Relaxed structures from a DFT study of interstitial H at the As core of the 90° Shockley partial in GaAs (F-43m)

They can include metastable forms and reference structures, such as a clean host or a free molecule. Learned potentials proposed many of the starting structures, and made any amorphous part.

The defect in the dipole's cell (As288Ga288H, charge -3), relaxed in r2SCAN:
577
Lattice="19.6274 -19.6999 0.0151 21.968 19.6999 -0.0305 0 0 16.0337" pbc="T T T"
As 20.439 -16.825 0.032
Ga 22.724 -15.992 0.024
As 15.678 -13.544 0.017
As 22.627 -13.534 0.016
Ga 17.996 -12.719 0.019
Ga 24.908 -12.668 0.004
As 10.984 -10.266 0.02
As 17.971 -10.256 0.013
As 24.885 -10.225 0.002
Ga 20.29 -9.435 0.01
As 20.33 -6.976 0.01
As 27.216 -6.973 -0.004
Ga 29.526 -6.178 0.007
Ga 8.605 -6.119 0.019
Ga 15.705 -6.146 0.005
Ga 22.65 -6.147 0.005
As 8.515 -3.66 0.023
As 15.832 -3.688 0
As 22.775 -3.69 0.005
As 29.582 -3.727 -0.006
Ga 3.834 -2.865 0.026
Ga 18.192 -2.872 0.007
Ga 25.101 -2.855 -0.007
As 18.525 -0.427 0.007
Ga 20.848 0.418 -0.003
As 35.449 2.805 0.003
As 21.132 2.868 -0.003
As 14.355 3.005 -0.008
Ga 30.601 3.614 0.008
Ga 23.465 3.705 -0.01
Ga 37.755 3.691 0.002
Ga 16.637 3.755 -0.001
As 30.599 6.105 -0.009
As 16.709 6.189 -0.004
As 23.58 6.162 -0.006
Ga 32.944 6.935 -0.005
Ga 19.005 6.992 -0.005
Ga 25.911 6.98 -0.009
As 12.135 9.431 -0.017
As 19.031 9.434 -0.005
As 25.95 9.442 -0.007
Ga 14.446 10.197 -0.007
Ga 21.328 10.263 -0.007
Ga 28.277 10.265 -0.006
As 14.432 12.622 0.004
As 21.299 12.713 -0.007
As 28.255 12.729 -0.01
Ga 23.598 13.542 -0.007
As 23.504 15.995 -0.007
Ga 18.883 16.793 -0.02
Ga 31.909 -3.023 0.108
As 3.5 -0.412 0.104
Ga 1.17 0.419 0.064
Ga 7.921 0.402 0.064
Ga 13.881 0.623 0.276
As 32.496 -0.637 0.489
Ga 11.642 0.616 1.31
As 34.732 -0.608 1.759
Ga 12.183 -6.058 1.948
As 12.245 -3.573 1.856
As 10.967 2.938 1.899
Ga 8.706 7.029 1.948
As 16.972 -16.832 2.037
Ga 19.274 -15.996 2.035
As 19.165 -13.54 2.024
As 26.049 -13.495 1.993
Ga 14.459 -12.771 2.023
Ga 21.47 -12.715 2.018
As 14.464 -10.28 2.014
As 21.443 -10.258 2.013
As 28.31 -10.24 1.989
Ga 30.616 -9.473 2.002
Ga 9.823 -9.403 2.028
Ga 16.796 -9.446 2.02
Ga 23.746 -9.421 2.01
As 16.842 -6.974 2.023
As 23.783 -6.97 2.007
As 30.611 -7.046 2.011
As 9.836 -6.906 2.018
Ga 32.928 -6.345 2.046
Ga 19.179 -6.157 2.016
Ga 26.092 -6.148 2
As 5.045 -3.67 2.037
As 19.31 -3.696 2.021
As 26.197 -3.694 2
Ga 35.148 -3.022 1.975
Ga 21.651 -2.859 2.008
Ga 28.514 -2.895 2.005
Ga 14.685 -2.813 1.983
As 21.962 -0.41 2
As 28.762 -0.435 1.952
Ga 17.491 0.409 2.033
Ga 24.324 0.425 1.962
Ga 39.298 0.416 2.007
As 4.245 2.875 2.013
As 17.711 2.868 2.002
As 24.62 2.875 1.983
Ga 34.144 3.518 2.006
Ga 20.015 3.698 2.005
Ga 26.991 3.676 1.975
Ga 6.495 3.763 1.968
Ga 13.209 3.827 1.969
As 34.096 6.039 1.997
As 27.08 6.148 1.985
As 13.27 6.246 1.998
As 20.127 6.154 2.001
Ga 15.578 6.988 2.002
Ga 22.438 6.985 2
Ga 29.43 6.955 2
As 15.588 9.418 2.006
As 22.478 9.442 2
As 29.461 9.44 1.995
Ga 17.879 10.241 1.999
Ga 24.793 10.271 1.999
As 17.846 12.681 1.996
As 24.773 12.731 2
Ga 20.13 13.521 1.995
Ga 27.09 13.569 2.002
As 20.032 15.969 1.989
Ga 22.305 16.814 1.991
As 21.992 19.271 2.005
As 32.924 -3.943 2.09
Ga 7.361 -2.791 2.072
As 15.204 -0.402 2.062
Ga 4.68 0.428 2.089
Ga 31.048 0.394 2.113
As 31.673 2.793 2.065
As 7.06 -0.335 2.215
As 11.756 -0.362 3.636
Ga 11.197 -2.753 3.917
Ga 9.859 3.812 3.929
As 9.848 6.243 3.942
As 20.441 -16.828 4.035
Ga 22.73 -15.992 4.032
As 15.653 -13.581 4.026
As 22.622 -13.538 4.021
Ga 17.975 -12.742 4.026
Ga 24.913 -12.704 4.012
As 10.981 -10.286 4.027
As 17.963 -10.277 4.019
As 24.879 -10.254 4.011
Ga 13.299 -9.41 4.011
Ga 20.284 -9.448 4.016
Ga 27.176 -9.436 3.999
As 20.331 -6.988 4.013
As 27.187 -6.997 4.007
As 13.325 -6.914 3.987
Ga 29.491 -6.223 4.017
Ga 15.679 -6.121 4.025
Ga 22.647 -6.148 4.01
Ga 8.683 -6.009 4.03
As 29.527 -3.79 4.024
As 36.251 -3.775 4.02
As 15.777 -3.651 4.034
As 22.776 -3.694 4.007
As 8.712 -3.499 4.037
Ga 3.799 -2.876 4.027
Ga 18.158 -2.856 4.02
Ga 25.099 -2.858 4.007
As 38.13 -0.457 3.95
As 3.461 -0.421 4.031
As 25.379 -0.409 3.99
H 33.263 -0.316 3.961
Ga 1.136 0.415 4.022
Ga 14.052 0.397 4.049
Ga 20.849 0.416 4.026
Ga 27.708 0.43 3.992
As 35.379 2.76 4.01
As 14.282 2.873 3.957
As 21.145 2.868 4.003
As 28.107 2.867 4.006
As 7.578 3.003 3.997
Ga 37.705 3.65 4.004
Ga 16.578 3.685 4.001
Ga 23.48 3.701 3.996
As 16.683 6.139 4.006
As 30.571 6.123 4.022
As 23.595 6.163 3.998
Ga 32.932 6.908 4.011
Ga 12.139 7.032 3.999
Ga 18.983 6.965 4.005
Ga 25.928 6.986 3.996
As 19.015 9.416 4.005
As 12.134 9.455 4.001
As 25.974 9.457 3.997
Ga 14.45 10.2 4.02
Ga 21.314 10.25 4.003
Ga 28.306 10.298 4.001
As 14.435 12.616 4.043
As 21.281 12.703 4.003
As 28.316 12.783 3.998
Ga 16.699 13.489 4.003
Ga 23.581 13.532 4
As 23.474 15.985 3.998
Ga 18.868 16.795 3.989
Ga 31.83 -3.089 4.085
As 31.812 -0.65 4.134
As 18.504 -0.411 4.079
Ga 35.732 0.298 4.088
Ga 30.507 3.647 4.067
Ga 8.089 0.617 4.298
Ga 10.322 0.609 5.335
As 10.945 2.934 5.91
As 16.945 -16.851 6.036
Ga 19.252 -16.013 6.034
As 19.153 -13.553 6.03
As 26.046 -13.495 6.028
Ga 14.445 -12.783 6.028
Ga 21.461 -12.725 6.026
As 14.459 -10.29 6.01
As 21.435 -10.266 6.022
As 28.314 -10.245 5.999
Ga 16.792 -9.459 6.02
Ga 30.614 -9.455 6.017
Ga 9.822 -9.412 6.03
Ga 23.738 -9.426 6.012
As 16.845 -6.99 6.013
As 23.772 -6.974 6.015
As 30.613 -7.031 6.022
As 9.834 -6.914 6.031
Ga 19.18 -6.167 6.015
Ga 12.178 -6.063 6.01
Ga 26.081 -6.149 6.013
As 5.016 -3.701 6.019
As 19.311 -3.71 6.01
As 26.181 -3.699 6.016
As 12.233 -3.573 6.008
Ga 21.65 -2.871 6.009
Ga 28.49 -2.879 6.033
Ga 35.16 -2.902 6.039
Ga 7.319 -2.813 6.018
As 21.961 -0.423 6.014
As 28.755 -0.433 6.008
Ga 24.279 0.431 5.999
Ga 39.244 0.386 5.992
As 4.238 2.879 6.022
As 17.69 2.861 6.011
As 24.601 2.879 6.01
Ga 34.109 3.488 6.038
Ga 13.234 3.726 5.971
Ga 20.01 3.684 6.005
Ga 26.96 3.699 6.017
Ga 6.499 3.764 6.024
As 34.088 6.02 6.011
As 20.124 6.143 6.007
As 13.259 6.174 5.988
As 27.069 6.163 6.011
Ga 8.71 7.018 5.962
Ga 15.56 6.967 6.011
Ga 22.438 6.973 6.004
Ga 29.418 6.968 6.029
As 15.581 9.404 6.025
As 22.475 9.431 6.004
As 29.456 9.448 6.013
Ga 17.872 10.238 6.008
Ga 24.79 10.256 6.003
As 17.839 12.681 6.012
As 24.762 12.714 6
Ga 20.121 13.529 6.005
Ga 27.076 13.545 5.997
As 20.022 15.979 6.004
Ga 22.298 16.822 6.001
As 21.991 19.28 5.994
Ga 32.915 -6.263 6.052
As 32.927 -3.858 6.094
Ga 14.641 -2.786 6.06
As 34.679 -0.54 6.095
As 6.769 -0.401 6.097
Ga 4.49 0.415 6.062
Ga 17.314 0.416 6.076
As 31.659 2.744 6.052
As 14.922 -0.333 6.202
Ga 31.122 0.292 6.267
As 10.21 -0.387 7.638
Ga 10.823 -2.777 7.915
Ga 9.874 3.783 7.928
As 20.432 -16.832 8.037
Ga 22.718 -15.998 8.034
As 15.656 -13.571 8.032
As 22.622 -13.54 8.028
Ga 17.975 -12.735 8.032
Ga 24.902 -12.674 8.019
As 10.977 -10.286 8.036
As 17.959 -10.27 8.028
As 24.878 -10.233 8.017
Ga 13.306 -9.441 8.016
Ga 20.279 -9.445 8.025
Ga 27.18 -9.424 8.002
As 13.354 -6.961 7.992
As 20.319 -6.986 8.025
As 27.2 -6.985 8.011
Ga 15.7 -6.153 8.019
Ga 22.637 -6.154 8.021
Ga 29.502 -6.188 8.02
Ga 8.604 -6.121 8.035
As 29.567 -3.756 8.023
As 36.242 -3.782 8.048
As 8.515 -3.662 8.037
As 15.83 -3.694 8.015
As 22.753 -3.699 8.022
Ga 3.827 -2.866 8.035
Ga 18.19 -2.877 8.02
Ga 25.072 -2.862 8.016
As 18.523 -0.431 8.019
As 25.335 -0.411 8.018
As 38.212 -0.45 8.026
Ga 1.14 0.41 8.049
Ga 20.845 0.415 8.008
Ga 27.662 0.413 7.994
As 35.397 2.74 8.024
As 7.633 2.885 8.003
As 21.133 2.865 8.016
As 28.103 2.852 8.02
As 14.358 3.005 8.008
Ga 23.466 3.7 8.019
Ga 37.692 3.658 8.009
Ga 16.641 3.753 8.016
As 30.573 6.1 8.035
As 9.843 6.218 7.961
As 16.713 6.186 8.017
As 23.582 6.158 8.015
Ga 32.927 6.907 8.016
Ga 12.14 7.001 7.988
Ga 19.007 6.993 8.011
Ga 25.913 6.976 8.02
As 12.137 9.43 7.993
As 19.03 9.437 8.012
As 25.95 9.439 8.014
Ga 14.437 10.225 8.026
Ga 21.327 10.264 8.008
Ga 28.278 10.258 8.022
As 14.414 12.654 8.05
As 21.293 12.715 8.006
As 28.255 12.724 8.01
Ga 16.693 13.493 8.021
Ga 23.593 13.543 8.005
As 23.495 15.996 8
Ga 18.858 16.8 8.015
Ga 31.845 -2.907 8.078
As 3.48 -0.414 8.102
Ga 35.84 0.261 8.063
Ga 7.922 0.402 8.077
Ga 30.521 3.61 8.062
As 32.314 -0.541 8.19
Ga 13.885 0.623 8.29
Ga 11.644 0.616 9.325
As 12.245 -3.574 9.872
As 10.968 2.938 9.915
As 16.968 -16.838 10.033
Ga 19.265 -16 10.038
As 19.164 -13.543 10.033
As 26.05 -13.496 10.007
Ga 14.455 -12.772 10.038
Ga 21.467 -12.719 10.03
As 14.463 -10.281 10.029
As 21.438 -10.263 10.026
As 28.315 -10.239 10.001
Ga 30.626 -9.472 10.01
Ga 9.821 -9.407 10.042
Ga 16.794 -9.446 10.035
Ga 23.74 -9.428 10.025
As 16.838 -6.975 10.039
As 23.771 -6.978 10.023
As 30.625 -7.049 10.009
As 9.835 -6.908 10.033
Ga 19.175 -6.16 10.033
Ga 26.078 -6.16 10.015
Ga 12.182 -6.06 9.961
As 5.042 -3.668 10.047
As 19.3 -3.7 10.04
As 26.172 -3.711 10.014
Ga 21.637 -2.864 10.029
Ga 28.478 -2.894 10.01
Ga 14.685 -2.815 9.998
As 21.91 -0.412 10.04
As 28.741 -0.449 9.979
Ga 17.493 0.406 10.05
Ga 24.244 0.43 10.022
Ga 39.326 0.407 10.005
As 4.243 2.875 10.023
As 17.712 2.863 10.02
As 24.606 2.875 10.027
Ga 34.145 3.504 10.026
Ga 20.015 3.695 10.023
Ga 26.982 3.681 10.039
Ga 6.494 3.762 9.981
Ga 13.21 3.829 9.985
As 34.097 6.032 10.016
As 13.27 6.248 10.013
As 20.129 6.15 10.016
As 27.075 6.15 10.028
Ga 29.432 6.938 10.049
Ga 8.707 7.031 9.961
Ga 15.577 6.992 10.019
Ga 22.438 6.985 10.018
As 15.588 9.424 10.024
As 22.479 9.443 10.015
As 29.462 9.43 10.027
Ga 17.881 10.242 10.019
Ga 24.792 10.274 10.016
As 17.849 12.68 10.018
As 24.772 12.734 10.013
Ga 20.13 13.524 10.012
Ga 27.089 13.571 10.017
As 20.037 15.97 10.007
Ga 22.308 16.813 10.005
As 22.014 19.27 10.012
Ga 32.904 -6.208 10.069
As 32.893 -3.785 10.109
Ga 35.148 -2.86 10.051
Ga 7.36 -2.79 10.084
As 34.696 -0.484 10.069
As 15.204 -0.403 10.078
Ga 4.671 0.427 10.09
As 31.699 2.721 10.064
As 7.054 -0.334 10.224
Ga 31.133 0.261 10.163
As 11.755 -0.361 11.651
Ga 11.196 -2.753 11.932
Ga 35.967 0.365 11.899
Ga 9.858 3.815 11.945
As 20.438 -16.826 12.044
Ga 22.727 -15.995 12.044
As 15.685 -13.548 12.037
As 22.62 -13.542 12.035
Ga 17.998 -12.722 12.037
Ga 24.91 -12.713 12.026
As 10.982 -10.277 12.042
As 17.974 -10.262 12.034
As 24.871 -10.267 12.025
Ga 27.168 -9.458 12.011
Ga 13.303 -9.402 12.023
Ga 20.291 -9.441 12.032
As 20.331 -6.984 12.031
As 27.171 -7.028 12.017
As 13.325 -6.909 12.003
Ga 29.48 -6.291 12.009
Ga 22.646 -6.15 12.027
Ga 15.68 -6.117 12.041
Ga 8.682 -6.007 12.044
As 29.487 -3.883 11.997
As 36.273 -3.766 12.026
As 22.765 -3.697 12.026
Ga 3.805 -2.874 12.041
Ga 18.156 -2.856 12.042
Ga 25.085 -2.868 12.018
As 3.475 -0.418 12.044
As 25.346 -0.418 12.02
As 38.293 -0.434 12.03
Ga 1.157 0.419 12.03
Ga 27.674 0.376 11.974
As 28.146 2.819 12.038
As 35.451 2.814 12.022
As 14.28 2.872 11.974
As 21.137 2.87 12.029
As 7.575 3.006 12.012
Ga 16.577 3.681 12.016
Ga 23.47 3.708 12.026
Ga 37.749 3.689 12.007
As 16.683 6.133 12.018
As 9.849 6.246 11.958
As 23.59 6.17 12.022
Ga 32.941 6.92 12.015
Ga 12.14 7.036 12.015
Ga 18.984 6.959 12.019
Ga 25.922 6.998 12.021
As 19.02 9.408 12.017
As 12.137 9.461 12.016
As 25.971 9.467 12.018
Ga 14.445 10.228 12.026
Ga 21.316 10.25 12.018
Ga 28.305 10.305 12.02
As 14.431 12.655 12.034
As 21.289 12.702 12.015
As 28.314 12.789 12.015
Ga 16.708 13.499 12.022
Ga 23.585 13.534 12.015
As 23.482 15.987 12.011
Ga 18.894 16.809 12.015
As 15.775 -3.649 12.052
As 8.711 -3.497 12.051
Ga 31.727 -3.018 12.122
As 18.489 -0.411 12.107
Ga 14.051 0.397 12.066
Ga 20.826 0.42 12.066
Ga 30.593 3.555 12.075
As 30.599 6.066 12.06
Ga 8.083 0.618 12.311
As 31.253 -0.621 12.551
Ga 10.318 0.608 13.349
As 28.948 -0.579 13.818
As 34.937 -0.462 13.915
As 10.941 2.934 13.926
As 19.167 -13.54 14.047
As 26.047 -13.494 14.045
Ga 14.506 -12.718 14.038
Ga 21.471 -12.72 14.043
As 21.438 -10.262 14.039
As 14.486 -10.244 14.026
As 28.317 -10.243 14.016
Ga 30.62 -9.455 14.037
Ga 9.822 -9.405 14.044
Ga 16.815 -9.431 14.036
Ga 23.74 -9.431 14.028
As 16.856 -6.97 14.031
As 23.77 -6.982 14.032
As 30.619 -7.029 14.036
As 9.834 -6.909 14.047
Ga 19.19 -6.156 14.034
Ga 26.079 -6.177 14.024
Ga 12.178 -6.06 14.027
As 5.018 -3.695 14.037
As 19.318 -3.701 14.031
As 26.162 -3.733 14.026
As 12.232 -3.57 14.025
Ga 28.468 -2.967 13.984
Ga 21.656 -2.865 14.033
Ga 35.127 -2.926 14.006
Ga 7.321 -2.811 14.036
As 21.966 -0.417 14.043
Ga 24.286 0.434 14.027
Ga 39.372 0.422 14.023
As 4.234 2.881 14.04
As 17.684 2.861 14.03
As 24.614 2.882 14.026
Ga 13.231 3.726 13.988
Ga 20.001 3.686 14.026
Ga 26.983 3.695 14.008
Ga 34.259 3.662 14.03
Ga 6.497 3.764 14.041
As 20.12 6.144 14.025
As 34.157 6.134 14.024
As 13.257 6.175 14.005
As 27.075 6.162 14.023
Ga 8.711 7.019 13.98
Ga 15.559 6.964 14.018
Ga 22.431 6.979 14.022
Ga 29.428 6.962 14.029
As 15.584 9.401 14.021
As 22.474 9.435 14.022
As 29.46 9.446 14.025
Ga 17.879 10.224 14.019
Ga 24.787 10.264 14.02
As 17.859 12.664 14.013
As 24.763 12.72 14.018
Ga 20.138 13.523 14.021
Ga 27.077 13.552 14.013
As 20.05 15.974 14.017
Ga 22.324 16.822 14.023
As 22.074 19.285 14.036
As 16.975 -16.83 14.054
Ga 19.275 -15.999 14.054
Ga 32.924 -6.265 14.056
As 32.901 -3.841 14.082
Ga 14.639 -2.785 14.079
As 6.769 -0.399 14.116
Ga 4.491 0.418 14.084
Ga 17.304 0.417 14.102
As 31.927 2.79 14.096
As 14.915 -0.332 14.222
Ga 32.662 0.393 14.257
As 10.209 -0.385 15.655
Ga 10.823 -2.775 15.933
Ga 27.861 0.413 15.904
Ga 35.96 0.361 15.933
Ga 9.872 3.783 15.946
Ga 13.315 -9.428 16.035
Ga 27.19 -9.417 16.02
As 13.358 -6.951 16.011
As 36.266 -3.798 15.998
As 25.469 -0.412 15.973
As 38.273 -0.442 16.016
As 7.631 2.885 16.022
As 28.178 2.859 15.988
As 9.841 6.217 15.98
Ga 12.138 7.001 16.008
Ga 16.711 13.467 16.009
